Relaxed structures from a DFT study of CH3C(CH2)C(CH3)CH3 adsorbed on Ru(0001)

They can include metastable forms and reference structures, such as a clean host or a free molecule. Learned potentials proposed many of the starting structures, and made any amorphous part.

A slab (C6H11Ru64), relaxed in rev-vdW-DF2 with the first 32 atoms held:
81
Lattice="10.8425 0 0 -5.4212 9.3898 0 0 0 25" pbc="T T F"
Ru 0 1.565 6
Ru 2.711 1.565 6
Ru 5.421 1.565 6
Ru 8.132 1.565 6
Ru -1.355 3.912 6
Ru 1.355 3.912 6
Ru 4.066 3.912 6
Ru 6.777 3.912 6
Ru -2.711 6.26 6
Ru 0 6.26 6
Ru 2.711 6.26 6
Ru 5.421 6.26 6
Ru -4.066 8.607 6
Ru -1.355 8.607 6
Ru 1.355 8.607 6
Ru 4.066 8.607 6
Ru 1.355 0.783 8.138
Ru 4.066 0.783 8.138
Ru 6.777 0.783 8.138
Ru 9.487 0.783 8.138
Ru 0 3.13 8.138
Ru 2.711 3.13 8.138
Ru 5.421 3.13 8.138
Ru 8.132 3.13 8.138
Ru -1.355 5.477 8.138
Ru 1.355 5.477 8.138
Ru 4.066 5.477 8.138
Ru 6.777 5.477 8.138
Ru -2.711 7.825 8.138
Ru 0 7.825 8.138
Ru 2.711 7.825 8.138
Ru 5.421 7.825 8.138
Ru 0.012 1.554 10.273
Ru 2.721 1.553 10.258
Ru 5.42 1.554 10.272
Ru 8.138 1.557 10.278
Ru -1.344 3.913 10.274
Ru 1.363 3.911 10.271
Ru 4.076 3.911 10.263
Ru 6.78 3.91 10.276
Ru -2.704 6.246 10.274
Ru 0.009 6.259 10.271
Ru 2.717 6.256 10.265
Ru 5.428 6.259 10.265
Ru -4.061 8.604 10.266
Ru -1.348 8.608 10.266
Ru 1.357 8.603 10.265
Ru 4.077 8.603 10.266
Ru 6.799 0.78 12.326
Ru 9.468 0.777 12.326
Ru -0.015 3.146 12.322
Ru 5.448 3.148 12.321
Ru 8.142 3.131 12.329
Ru 2.718 3.17 12.318
Ru -1.336 5.455 12.328
Ru 1.353 5.484 12.334
Ru 4.074 5.495 12.328
Ru 6.763 5.454 12.325
Ru 0.04 7.807 12.323
Ru 2.716 7.821 12.331
Ru 5.389 7.801 12.32
Ru 1.339 0.806 12.383
Ru 4.075 0.804 12.396
Ru -2.7 7.782 12.351
H -2.261 7.422 14.197
C 2.626 0.227 14.549
C 1.368 0.926 14.561
C 3.923 0.901 14.592
H 3.152 2.991 14.569
H 0.511 0.358 14.935
H 1.356 1.97 14.881
H 4.887 2.823 14.93
H -3.898 7.784 14.943
C -2.867 8.147 14.861
H -0.231 8.503 14.876
H 6.02 0.664 15.088
C 3.903 2.343 15.075
C 5.064 0.142 15.256
H -2.342 7.934 15.81
H 3.661 2.393 16.157
H 4.908 0.079 16.353

A slab (C6H11Ru64), relaxed in rev-vdW-DF2 with the first 32 atoms held:
81
Lattice="10.8425 0 0 -5.4212 9.3898 0 0 0 25" pbc="T T F"
Ru 0 1.565 6
Ru 2.711 1.565 6
Ru 5.421 1.565 6
Ru 8.132 1.565 6
Ru -1.355 3.912 6
Ru 1.355 3.912 6
Ru 4.066 3.912 6
Ru 6.777 3.912 6
Ru -2.711 6.26 6
Ru 0 6.26 6
Ru 2.711 6.26 6
Ru 5.421 6.26 6
Ru -4.066 8.607 6
Ru -1.355 8.607 6
Ru 1.355 8.607 6
Ru 4.066 8.607 6
Ru 1.355 0.783 8.138
Ru 4.066 0.783 8.138
Ru 6.777 0.783 8.138
Ru 9.487 0.783 8.138
Ru 0 3.13 8.138
Ru 2.711 3.13 8.138
Ru 5.421 3.13 8.138
Ru 8.132 3.13 8.138
Ru -1.355 5.477 8.138
Ru 1.355 5.477 8.138
Ru 4.066 5.477 8.138
Ru 6.777 5.477 8.138
Ru -2.711 7.825 8.138
Ru 0 7.825 8.138
Ru 2.711 7.825 8.138
Ru 5.421 7.825 8.138
Ru 1.357 8.605 10.227
Ru 0 1.563 10.259
Ru 2.72 1.556 10.279
Ru 5.411 1.575 10.263
Ru 8.148 1.56 10.267
Ru -1.346 3.904 10.267
Ru 1.363 3.91 10.273
Ru 4.079 3.91 10.275
Ru 6.787 3.909 10.269
Ru -2.707 6.255 10.264
Ru 0.011 6.26 10.272
Ru 2.716 6.259 10.269
Ru 5.431 6.252 10.28
Ru -4.053 8.603 10.267
Ru -1.347 8.599 10.274
Ru 4.064 8.605 10.274
Ru 1.381 0.796 12.318
Ru 4.044 0.786 12.328
Ru 6.763 0.8 12.33
Ru 0.006 3.138 12.329
Ru 2.72 3.131 12.331
Ru 5.42 3.136 12.328
Ru 8.144 3.149 12.325
Ru 1.354 5.44 12.329
Ru -1.358 5.473 12.331
Ru 4.07 5.452 12.327
Ru 6.797 5.455 12.334
Ru -2.682 7.813 12.322
Ru -0.007 7.808 12.343
Ru 5.451 7.805 12.331
Ru 9.511 0.747 12.402
Ru 2.71 7.824 12.417
C 1.615 8.767 14.103
H 6.811 0.509 14.216
H 5.683 8.014 14.424
C 9.431 0.108 14.514
C 2.962 8.406 14.512
H 0.783 8.214 14.582
H 0.745 0.314 14.828
C 5.362 8.957 14.954
H 8.143 1.809 15.111
H -0.964 2.071 15.35
H 4.022 6.672 15.328
C 9.082 1.312 15.398
H 2.254 6.545 15.366
C 3.095 7.244 15.477
H 5.361 8.655 16.022
H 8.988 0.986 16.454
H 3.096 7.623 16.518

A slab (C6H11Ru64), relaxed in rev-vdW-DF2 with the first 32 atoms held:
81
Lattice="10.8425 0 0 -5.4212 9.3898 0 0 0 25" pbc="T T F"
Ru 0 1.565 6
Ru 2.711 1.565 6
Ru 5.421 1.565 6
Ru 8.132 1.565 6
Ru -1.355 3.912 6
Ru 1.355 3.912 6
Ru 4.066 3.912 6
Ru 6.777 3.912 6
Ru -2.711 6.26 6
Ru 0 6.26 6
Ru 2.711 6.26 6
Ru 5.421 6.26 6
Ru -4.066 8.607 6
Ru -1.355 8.607 6
Ru 1.355 8.607 6
Ru 4.066 8.607 6
Ru 1.355 0.783 8.138
Ru 4.066 0.783 8.138
Ru 6.777 0.783 8.138
Ru 9.487 0.783 8.138
Ru 0 3.13 8.138
Ru 2.711 3.13 8.138
Ru 5.421 3.13 8.138
Ru 8.132 3.13 8.138
Ru -1.355 5.477 8.138
Ru 1.355 5.477 8.138
Ru 4.066 5.477 8.138
Ru 6.777 5.477 8.138
Ru -2.711 7.825 8.138
Ru 0 7.825 8.138
Ru 2.711 7.825 8.138
Ru 5.421 7.825 8.138
Ru 0.006 1.56 10.264
Ru 2.72 1.562 10.263
Ru 5.425 1.565 10.269
Ru 8.14 1.56 10.273
Ru -1.345 3.909 10.263
Ru 1.364 3.904 10.268
Ru 4.076 3.907 10.267
Ru 6.776 3.918 10.258
Ru -2.718 6.251 10.274
Ru 0.008 6.252 10.276
Ru 2.707 6.262 10.272
Ru 5.433 6.256 10.265
Ru -4.061 8.599 10.265
Ru -1.352 8.602 10.278
Ru 1.366 8.605 10.274
Ru 4.075 8.605 10.269
Ru 1.355 0.785 12.331
Ru 4.057 0.758 12.326
Ru 6.785 0.755 12.323
Ru 9.499 0.766 12.333
Ru 0.021 3.123 12.326
Ru 2.68 3.106 12.32
Ru 8.164 3.108 12.321
Ru -1.322 5.487 12.315
Ru 1.335 5.468 12.325
Ru 4.035 5.496 12.348
Ru -2.699 7.838 12.33
Ru 0.009 7.824 12.33
Ru 2.703 7.849 12.326
Ru 5.43 7.864 12.319
Ru 5.428 3.105 12.365
Ru 6.808 5.465 12.43
H 3.528 5.29 14.218
C 5.438 3.244 14.522
H 8.145 3.364 14.479
C 5.667 4.68 14.559
C 6.986 5.269 14.641
H 6.234 2.599 14.908
H 4.453 2.935 14.893
H -1.742 4.819 14.897
C 4.449 5.502 14.876
H 4.609 6.581 14.939
C 8.118 4.337 15.032
H 6.438 7.381 14.999
H -2.682 7.013 15.142
C -3.692 6.614 15.334
H 4.02 5.153 15.835
H 8.032 4.042 16.099
H 7.042 6.5 16.431

A slab (C6H11Ru64), relaxed in rev-vdW-DF2 with the first 32 atoms held:
81
Lattice="10.8425 0 0 -5.4212 9.3898 0 0 0 25" pbc="T T F"
Ru 0 1.565 6
Ru 2.711 1.565 6
Ru 5.421 1.565 6
Ru 8.132 1.565 6
Ru -1.355 3.912 6
Ru 1.355 3.912 6
Ru 4.066 3.912 6
Ru 6.777 3.912 6
Ru -2.711 6.26 6
Ru 0 6.26 6
Ru 2.711 6.26 6
Ru 5.421 6.26 6
Ru -4.066 8.607 6
Ru -1.355 8.607 6
Ru 1.355 8.607 6
Ru 4.066 8.607 6
Ru 1.355 0.783 8.138
Ru 4.066 0.783 8.138
Ru 6.777 0.783 8.138
Ru 9.487 0.783 8.138
Ru 0 3.13 8.138
Ru 2.711 3.13 8.138
Ru 5.421 3.13 8.138
Ru 8.132 3.13 8.138
Ru -1.355 5.477 8.138
Ru 1.355 5.477 8.138
Ru 4.066 5.477 8.138
Ru 6.777 5.477 8.138
Ru -2.711 7.825 8.138
Ru 0 7.825 8.138
Ru 2.711 7.825 8.138
Ru 5.421 7.825 8.138
Ru 0.018 1.565 10.27
Ru 2.719 1.56 10.271
Ru 5.443 1.558 10.276
Ru 8.125 1.56 10.266
Ru -1.35 3.911 10.272
Ru 1.359 3.912 10.27
Ru 4.079 3.909 10.278
Ru 6.784 3.907 10.268
Ru -2.701 6.258 10.26
Ru 0.006 6.252 10.268
Ru 2.723 6.261 10.267
Ru 5.426 6.26 10.262
Ru -4.057 8.602 10.273
Ru -1.355 8.608 10.267
Ru 1.36 8.605 10.263
Ru 4.069 8.607 10.263
Ru 1.379 0.778 12.331
Ru 4.038 0.799 12.316
Ru 9.519 0.798 12.32
Ru 0.019 3.146 12.324
Ru 2.711 3.132 12.327
Ru 5.417 3.147 12.331
Ru 8.136 3.163 12.316
Ru 1.362 5.439 12.318
Ru -1.362 5.458 12.326
Ru 4.084 5.459 12.327
Ru 6.782 5.487 12.335
Ru -2.734 7.823 12.326
Ru -0.033 7.809 12.345
Ru 5.447 7.817 12.322
Ru 6.801 0.796 12.449
Ru 2.725 7.816 12.365
H -0.108 7.373 14.291
H 9.38 0.854 14.44
C 2.6 7.912 14.521
C 1.512 8.883 14.573
C 7.151 0.915 14.663
H 8.684 2.449 14.881
H 2.324 6.918 14.892
H 3.571 8.227 14.916
C 0.17 8.292 14.912
H -0.669 8.993 14.914
C 8.558 1.362 15.012
H 5.089 1.582 15.084
H 6.32 2.849 15.155
C 6.128 1.786 15.375
H 0.229 7.814 15.909
H 8.793 1.121 16.07
H 6.211 1.654 16.473

A slab (C6H11Ru64), relaxed in rev-vdW-DF2 with the first 32 atoms held:
81
Lattice="10.8425 0 0 -5.4212 9.3898 0 0 0 25" pbc="T T F"
Ru 0 1.565 6
Ru 2.711 1.565 6
Ru 5.421 1.565 6
Ru 8.132 1.565 6
Ru -1.355 3.912 6
Ru 1.355 3.912 6
Ru 4.066 3.912 6
Ru 6.777 3.912 6
Ru -2.711 6.26 6
Ru 0 6.26 6
Ru 2.711 6.26 6
Ru 5.421 6.26 6
Ru -4.066 8.607 6
Ru -1.355 8.607 6
Ru 1.355 8.607 6
Ru 4.066 8.607 6
Ru 1.355 0.783 8.138
Ru 4.066 0.783 8.138
Ru 6.777 0.783 8.138
Ru 9.487 0.783 8.138
Ru 0 3.13 8.138
Ru 2.711 3.13 8.138
Ru 5.421 3.13 8.138
Ru 8.132 3.13 8.138
Ru -1.355 5.477 8.138
Ru 1.355 5.477 8.138
Ru 4.066 5.477 8.138
Ru 6.777 5.477 8.138
Ru -2.711 7.825 8.138
Ru 0 7.825 8.138
Ru 2.711 7.825 8.138
Ru 5.421 7.825 8.138
Ru 2.718 1.548 10.252
Ru 0.016 1.551 10.272
Ru 5.423 1.552 10.264
Ru 8.138 1.56 10.272
Ru -1.354 3.912 10.271
Ru 1.362 3.918 10.269
Ru 4.071 3.911 10.277
Ru 6.781 3.91 10.281
Ru -2.704 6.252 10.281
Ru 0.012 6.257 10.275
Ru 2.722 6.253 10.265
Ru 5.427 6.255 10.27
Ru -4.062 8.602 10.251
Ru -1.351 8.608 10.271
Ru 1.361 8.607 10.262
Ru 4.079 8.603 10.264
Ru 6.82 0.777 12.315
Ru 9.486 0.773 12.327
Ru 2.684 3.127 12.349
Ru 5.438 3.141 12.342
Ru 8.145 3.128 12.327
Ru -0.037 3.152 12.313
Ru -1.348 5.475 12.334
Ru 1.36 5.489 12.33
Ru 4.074 5.509 12.332
Ru 6.78 5.48 12.331
Ru -2.71 7.79 12.326
Ru 0.024 7.795 12.321
Ru 2.721 7.824 12.328
Ru 5.415 7.823 12.327
Ru 1.374 0.847 12.371
Ru 4.114 0.743 12.451
C 2.098 1.771 14.255
H 4.666 3.193 14.321
H 2.496 2.833 14.351
C 3.085 0.724 14.552
C 4.5 0.975 14.64
H -2.49 7.908 14.712
H 1.172 1.751 14.849
H -0.301 8.273 14.947
C 5.013 2.361 14.994
H 6.111 2.374 15.033
H 6.427 0.078 15.076
H -3.987 8.802 15.078
C -2.893 8.84 15.164
C -0.061 9.293 15.289
H 4.639 2.684 15.987
H -2.617 8.788 16.234
H -0.185 9.313 16.391
